Relaxed crystal structures

Sr2GdOsO6 (C2/m), relaxed in r2SCAN:
{"group": "C2/m", "cell": {"a": 10.017, "b": 5.823, "c": 5.891, "beta": 124.81}, "sites": [["Sr", "4i", 0.2463, 0, 0.7335], ["Gd", "2a", 0, 0, 0], ["Os", "2d", 0, 0.5, 0.5], ["O", "4i", 0.2699, 0, 0.1837], ["O", "8j", 0.0483, 0.264, 0.3181]]}

SrOs2O7 (Cmcm), relaxed in r2SCAN:
{"group": "Cmcm", "cell": {"a": 16.94, "b": 5.408, "c": 5.392}, "sites": [["Sr", "4c", 0, 0.2461, 0.25], ["Os", "8g", 0.1233, 0.7479, 0.25], ["O", "4c", 0, 0.7069, 0.25], ["O", "8e", 0.0973, 0, 0], ["O", "8e", 0.3756, 0, 0], ["O", "8g", 0.2214, 0.8241, 0.25]]}

Gd2OsO7 (Cmcm), relaxed in r2SCAN:
{"group": "Cmcm", "cell": {"a": 5.546, "b": 20.579, "c": 5.546}, "sites": [["Gd", "4c", 0, 0.9419, 0.25], ["Gd", "4c", 0, 0.5577, 0.25], ["Os", "4c", 0, 0.1616, 0.25], ["O", "8e", 0.2502, 0, 0], ["O", "16h", 0.2202, 0.1357, 0.0298], ["O", "4c", 0, 0.2438, 0.25]]}

Gd2Os2O11 (I4/mmm), relaxed in r2SCAN:
{"group": "I4/mmm", "cell": {"a": 5.244, "c": 16.135}, "sites": [["Gd", "4c", 0, 0.5, 0], ["Os", "4e", 0, 0, 0.1272], ["O", "2a", 0, 0, 0], ["O", "16m", 0.2416, 0.2416, 0.1011], ["O", "4e", 0, 0, 0.2324]]}

Gd2OsO7 (P-1), relaxed in r2SCAN:
{"group": "P-1", "cell": {"a": 5.347, "b": 5.824, "c": 10.006, "alpha": 105.83, "beta": 88.49, "gamma": 90.53}, "sites": [["Gd", "2i", 0.776, 0.0217, 0.1339], ["Gd", "2i", 0.2944, 0.5993, 0.1434], ["Os", "2i", 0.2556, 0.18, 0.3276], ["O", "2i", 0.2167, 0.9428, 0.082], ["O", "2i", 0.7066, 0.6339, 0.0646], ["O", "2i", 0.4973, 0.3283, 0.2436], ["O", "2i", 0.0393, 0.3553, 0.2569], ["O", "2i", 0.4874, 0.9488, 0.3089], ["O", "2i", 0.0178, 0.963, 0.3261], ["O", "2i", 0.2713, 0.338, 0.4962]]}

Gd2OsO7 (P21), relaxed in r2SCAN:
{"group": "P2_1", "cell": {"a": 5.842, "b": 5.429, "c": 10.068, "beta": 107.54}, "sites": [["Gd", "2a", 0.5417, 0.959, 0.1421], ["Gd", "2a", 0.1122, 0.4749, 0.1313], ["Os", "2a", 0.1446, -0.0107, 0.3243], ["O", "2a", 0.1413, 1.0571, 0.0779], ["O", "2a", 0.4179, 0.5792, 0.0545], ["O", "2a", 0.3651, 0.2165, 0.3251], ["O", "2a", 0.9023, 0.2084, 0.2583], ["O", "2a", 0.3524, 0.7549, 0.3038], ["O", "2a", 0.9134, 0.7574, 0.2364], ["O", "2a", 0.154, -0.0381, 0.4932]]}

Gd2OsO7 (Cc), relaxed in r2SCAN:
{"group": "Cc", "cell": {"a": 5.465, "b": 20.877, "c": 5.773, "beta": 91.19}, "sites": [["Gd", "4a", 0.959, 0.0637, 0.468], ["Gd", "4a", 0.4714, 0.0624, 0.0398], ["Os", "4a", 0.9843, 0.1525, 0.9751], ["O", "4a", 0.0652, 0.0311, 0.1065], ["O", "4a", 0.578, 0.0287, 0.3915], ["O", "4a", 0.2125, 0.1495, 0.1991], ["O", "4a", 0.2016, 0.1212, 0.7681], ["O", "4a", 0.7587, 0.1401, 0.1958], ["O", "4a", 0.7546, 0.1132, 0.7847], ["O", "4a", 0.9591, 0.2308, 0.9052]]}

OsO4 (C2/c), relaxed in r2SCAN:
{"group": "C2/c", "cell": {"a": 9.418, "b": 4.473, "c": 8.562, "beta": 116.48}, "sites": [["Os", "4e", 0, 0.2531, 0.25], ["O", "8f", 0.1171, 0.0334, 0.194], ["O", "8f", 0.115, 0.4729, 0.4218]]}

SrOs2O6 (Pmma), relaxed in r2SCAN:
{"group": "Pmma", "cell": {"a": 5.465, "b": 7.687, "c": 5.467}, "sites": [["Sr", "2e", 0.25, 0, 0.2489], ["Os", "4k", 0.25, 0.2617, 0.7499], ["O", "2e", 0.25, 0, 0.7608], ["O", "2f", 0.25, 0.5, 0.74], ["O", "4g", 0, 0.2443, 0], ["O", "4h", 0, 0.233, 0.5]]}

Gd2OsO7 (P-1), relaxed in r2SCAN:
{"group": "P-1", "cell": {"a": 5.659, "b": 7.171, "c": 8.165, "alpha": 65.27, "beta": 73.78, "gamma": 85.55}, "sites": [["Gd", "2i", 0.9345, 0.2159, 0.0763], ["Gd", "2i", 0.3973, 0.8858, 0.2532], ["Os", "2i", 0.2436, 0.3114, 0.3427], ["O", "2i", 0.2479, 0.0153, 0.9945], ["O", "2i", 0.4, 0.547, 0.2823], ["O", "2i", 0.0974, 0.091, 0.3239], ["O", "2i", 0.523, 0.2184, 0.214], ["O", "2i", 0.1317, 0.465, 0.1228], ["O", "2i", 0.339, 0.1731, 0.5542], ["O", "2i", 0.9491, 0.3286, 0.4833]]}

Gd2OsO7 (Pmma), relaxed in r2SCAN:
{"group": "Pmma", "cell": {"a": 5.561, "b": 5.545, "c": 10.485}, "sites": [["Gd", "2e", 0.25, 0, 0.886], ["Gd", "2f", 0.25, 0.5, 0.1129], ["Os", "2e", 0.25, 0, 0.3168], ["O", "4g", 0, 0.25, 0], ["O", "8l", 0.0304, 0.2202, 0.2661], ["O", "2e", 0.25, 0, 0.4781]]}
